Relaxed structures: Pnma SnSe(100) on Pmn21 Cu2CdSiS4(010)

5 cells of SnSe(100) on 2 of Cu2CdSiS4(010), with [011] along [001]; the film is strained by +4.4% and −4.6% in the plane and +0.0% along its normal. The learned potential PET-MAD placed the film on the substrate, for up to three pairs of terminations. DFT then relaxed up to 6 Å on each side of the interface, with the rest of the substrate held and the rest of the film rigid, and the same atoms of each slab alone.

The interface (16 Cd, 32 Cu, 64 S, 40 Se, 16 Si and 40 Sn atoms), relaxed in r2SCAN+rVV10:
208
Lattice="6.2235 0 0 0 15.1585 0 0 0 60.48" pbc="T T F"
S 0.816 1.709 6.897
S 0.82 5.879 6.896
S 0.816 9.288 6.897
S 0.82 13.458 6.896
S 4.141 -0.001 7.646
Cu 2.896 1.845 7.637
Cu 2.897 5.731 7.642
S 4.141 7.578 7.646
Cu 2.896 9.424 7.637
Cu 2.897 13.31 7.642
Si 0.065 0.003 7.917
Si 0.065 7.583 7.917
Cd 0.116 3.796 8.15
Cd 0.116 11.375 8.15
S 3.764 3.788 8.306
S 3.764 11.368 8.306
S 0.582 0.005 10.024
S 0.582 7.584 10.024
Cd 3.135 0.001 10.055
Cd 3.135 7.58 10.055
Si 3.155 3.791 10.363
Si 3.155 11.37 10.363
S 1.025 3.792 10.532
S 1.025 11.371 10.532
Cu 0.011 1.859 11.213
Cu 0.01 5.728 11.211
Cu 0.011 9.439 11.213
Cu 0.01 13.307 11.211
S 3.961 2.068 11.343
S 3.96 5.515 11.341
S 3.961 9.648 11.343
S 3.96 13.094 11.341
S 0.84 1.698 13.364
S 0.84 5.881 13.364
S 0.84 9.278 13.364
S 0.84 13.46 13.364
Cu 3.109 1.911 13.473
Cu 3.109 5.668 13.473
Cu 3.109 9.49 13.473
Cu 3.109 13.248 13.473
S 4.133 0 14.204
S 4.133 7.579 14.204
Si 0.042 0 14.389
Si 0.042 7.579 14.389
Cd 0.018 3.79 14.577
S 3.707 3.79 14.648
Cd 0.018 11.369 14.577
S 3.707 11.369 14.648
S 0.595 0 16.458
Cd 3.13 0 16.529
S 0.595 7.579 16.458
Cd 3.13 7.579 16.529
Si 3.154 3.79 16.717
Si 3.154 11.369 16.717
S 1.022 3.79 16.902
S 1.022 11.369 16.902
Cu 6.221 1.879 17.633
Cu 6.221 5.7 17.633
Cu 6.221 9.458 17.633
Cu 6.221 13.28 17.633
S 3.952 2.091 17.742
S 3.952 5.488 17.742
S 3.952 9.67 17.742
S 3.952 13.067 17.742
S 0.84 1.698 19.779
S 0.84 5.881 19.779
S 0.84 9.278 19.779
S 0.84 13.46 19.779
Cu 3.109 1.911 19.888
Cu 3.109 5.668 19.888
Cu 3.109 9.49 19.888
Cu 3.109 13.248 19.888
S 4.133 0 20.619
S 4.133 7.579 20.619
Si 0.042 0 20.804
Si 0.042 7.579 20.804
Cd 0.018 3.79 20.992
Cd 0.018 11.369 20.992
S 3.707 3.79 21.063
S 3.707 11.369 21.063
S 0.595 0 22.873
Cd 3.13 0 22.943
S 0.595 7.579 22.873
Cd 3.13 7.579 22.943
Si 3.154 3.79 23.132
Si 3.154 11.369 23.132
S 1.022 3.79 23.317
S 1.022 11.369 23.317
Cu 6.221 1.879 24.048
Cu 6.221 5.7 24.048
Cu 6.221 9.458 24.048
Cu 6.221 13.28 24.048
S 3.952 2.091 24.157
S 3.952 5.488 24.157
S 3.952 9.67 24.157
S 3.952 13.067 24.157
S 0.82 1.73 26.192
S 0.816 5.872 26.22
S 0.818 9.265 26.227
S 0.823 13.444 26.194
Cu 3.083 1.917 26.282
Cu 3.086 5.686 26.291
Cu 3.087 9.465 26.292
Cu 3.084 13.245 26.282
S 4.122 0.002 26.944
S 4.117 7.576 27.051
Si 0.019 0.009 27.165
Si 0.023 7.564 27.271
S 3.667 3.791 27.421
S 3.671 11.366 27.418
Cd 6.212 11.35 27.442
Cd 6.206 3.808 27.476
S 0.586 0.025 29.248
Cd 3.113 15.145 29.252
S 0.593 7.53 29.36
Cd 3.133 7.586 29.384
Si 3.162 3.776 29.509
Si 3.163 11.38 29.502
S 1.024 3.882 29.818
S 1.013 11.348 29.795
Cu 6.05 13.2 29.942
Cu 6.075 2.026 29.961
Cu 6.145 9.459 30.345
S 3.911 2.036 30.462
S 3.968 5.463 30.495
S 3.913 9.698 30.544
S 3.904 13.11 30.493
Cu 6.221 5.712 30.761
Sn 0.309 8.781 33.086
Sn 5.418 2.652 33.25
Se 0.277 6.071 33.212
Sn 1.723 14.829 33.2
Sn 3.059 5.805 33.391
Sn 4.288 11.696 33.387
Se 1.588 12.127 33.526
Se 5.207 15.077 33.509
Se 2.745 3.071 33.614
Se 3.916 8.972 33.761
Se 0.859 9.054 35.778
Se 2.108 15.134 35.892
Se 5.861 3.007 35.965
Se 4.654 12.104 36.075
Se 3.325 5.996 36.157
Sn 1.135 11.759 36.227
Sn 4.814 14.816 36.242
Sn 2.341 2.686 36.29
Sn 6.007 5.686 36.254
Sn 3.521 8.713 36.421
Sn 4.54 1.958 38.993
Sn 2.051 4.989 38.993
Sn 5.785 8.021 38.993
Sn 3.296 11.053 38.993
Sn 0.806 14.084 38.993
Se 1.003 1.615 39.351
Se 4.737 4.646 39.351
Se 2.248 7.678 39.351
Se 5.982 10.71 39.351
Se 3.492 13.742 39.351
Se 4.114 1.611 41.723
Se 1.625 4.643 41.723
Se 5.359 7.674 41.723
Se 2.869 10.706 41.723
Se 0.38 13.738 41.723
Sn 1.43 1.954 42.081
Sn 5.164 4.986 42.081
Sn 2.674 8.018 42.081
Sn 0.185 11.049 42.081
Sn 3.919 14.081 42.081
Sn 5.442 2.682 44.737
Sn 2.953 5.714 44.737
Sn 0.463 8.746 44.737
Sn 4.197 11.777 44.737
Sn 1.708 14.809 44.737
Se 5.243 -0.001 45.097
Se 2.754 3.031 45.097
Se 0.264 6.062 45.097
Se 3.998 9.094 45.097
Se 1.509 12.126 45.097
Se 2.128 -0.001 47.466
Se 5.862 3.031 47.466
Se 3.372 6.062 47.466
Se 0.883 9.094 47.466
Se 4.617 12.126 47.466
Sn 2.326 2.685 47.825
Sn 6.061 5.716 47.825
Sn 3.571 8.748 47.825
Sn 1.082 11.78 47.825
Sn 4.816 14.812 47.825
Sn 4.527 1.947 50.528
Sn 2.038 4.979 50.528
Sn 5.772 8.011 50.528
Sn 3.283 11.043 50.528
Sn 0.793 14.074 50.528
Se 1.002 1.623 50.853
Se 4.736 4.654 50.853
Se 2.246 7.686 50.853
Se 5.98 10.718 50.853
Se 3.491 13.75 50.853
Se 4.111 1.619 53.231
Se 1.621 4.65 53.231
Se 5.356 7.682 53.231
Se 2.866 10.714 53.231
Se 0.377 13.745 53.231
Sn 1.411 1.944 53.56
Sn 5.146 4.976 53.56
Sn 2.656 8.007 53.56
Sn 0.167 11.039 53.56
Sn 3.901 14.071 53.56

The strained slab of Pnma SnSe(100) alone (40 Se and 40 Sn atoms), relaxed in r2SCAN+rVV10:
80
Lattice="6.2235 0 0 0 15.1585 0 0 0 33.6" pbc="T T F"
Sn 5.464 2.703 6.676
Sn 2.975 5.735 6.676
Sn 0.485 8.767 6.676
Sn 4.219 11.798 6.676
Sn 1.73 14.83 6.676
Se 2.768 3.028 6.986
Se 0.278 6.06 6.986
Se 4.012 9.092 6.986
Se 1.523 12.123 6.986
Se 5.257 15.155 6.986
Se 5.873 3.023 9.359
Se 3.384 6.055 9.359
Se 0.894 9.087 9.359
Se 4.628 12.119 9.359
Se 2.139 15.15 9.359
Sn 2.347 2.699 9.688
Sn 6.081 5.731 9.688
Sn 3.592 8.763 9.688
Sn 1.103 11.794 9.688
Sn 4.837 14.826 9.688
Sn 4.546 1.967 12.384
Sn 2.057 4.999 12.384
Sn 5.791 8.031 12.384
Sn 3.301 11.062 12.384
Sn 0.812 14.094 12.384
Se 1.009 1.625 12.742
Se 4.743 4.656 12.742
Se 2.253 7.688 12.742
Se 5.988 10.72 12.742
Se 3.498 13.751 12.742
Se 4.12 1.621 15.115
Se 1.631 4.652 15.115
Se 5.365 7.684 15.115
Se 2.875 10.716 15.115
Se 0.386 13.747 15.115
Sn 1.435 1.964 15.473
Sn 5.17 4.996 15.473
Sn 2.68 8.027 15.473
Sn 0.191 11.059 15.473
Sn 3.925 14.091 15.473
Sn 5.448 2.692 18.128
Sn 2.958 5.724 18.128
Sn 0.469 8.755 18.128
Sn 4.203 11.787 18.128
Sn 1.714 14.819 18.128
Se 5.249 0.009 18.489
Se 2.76 3.04 18.489
Se 0.27 6.072 18.489
Se 4.004 9.104 18.489
Se 1.515 12.135 18.489
Se 2.134 0.009 20.858
Se 5.868 3.041 20.858
Se 3.378 6.072 20.858
Se 0.889 9.104 20.858
Se 4.623 12.136 20.858
Sn 2.332 2.694 21.217
Sn 6.066 5.726 21.217
Sn 3.577 8.758 21.217
Sn 1.087 11.789 21.217
Sn 4.822 14.821 21.217
Sn 4.533 1.957 23.919
Sn 2.044 4.989 23.919
Sn 5.778 8.021 23.919
Sn 3.289 11.052 23.919
Sn 0.799 14.084 23.919
Se 1.007 1.632 24.245
Se 4.741 4.664 24.245
Se 2.252 7.696 24.245
Se 5.986 10.728 24.245
Se 3.497 13.759 24.245
Se 4.117 1.628 26.623
Se 1.627 4.66 26.623
Se 5.361 7.692 26.623
Se 2.872 10.723 26.623
Se 0.383 13.755 26.623
Sn 1.417 1.953 26.951
Sn 5.151 4.985 26.951
Sn 2.662 8.017 26.951
Sn 0.172 11.049 26.951
Sn 3.907 14.08 26.951
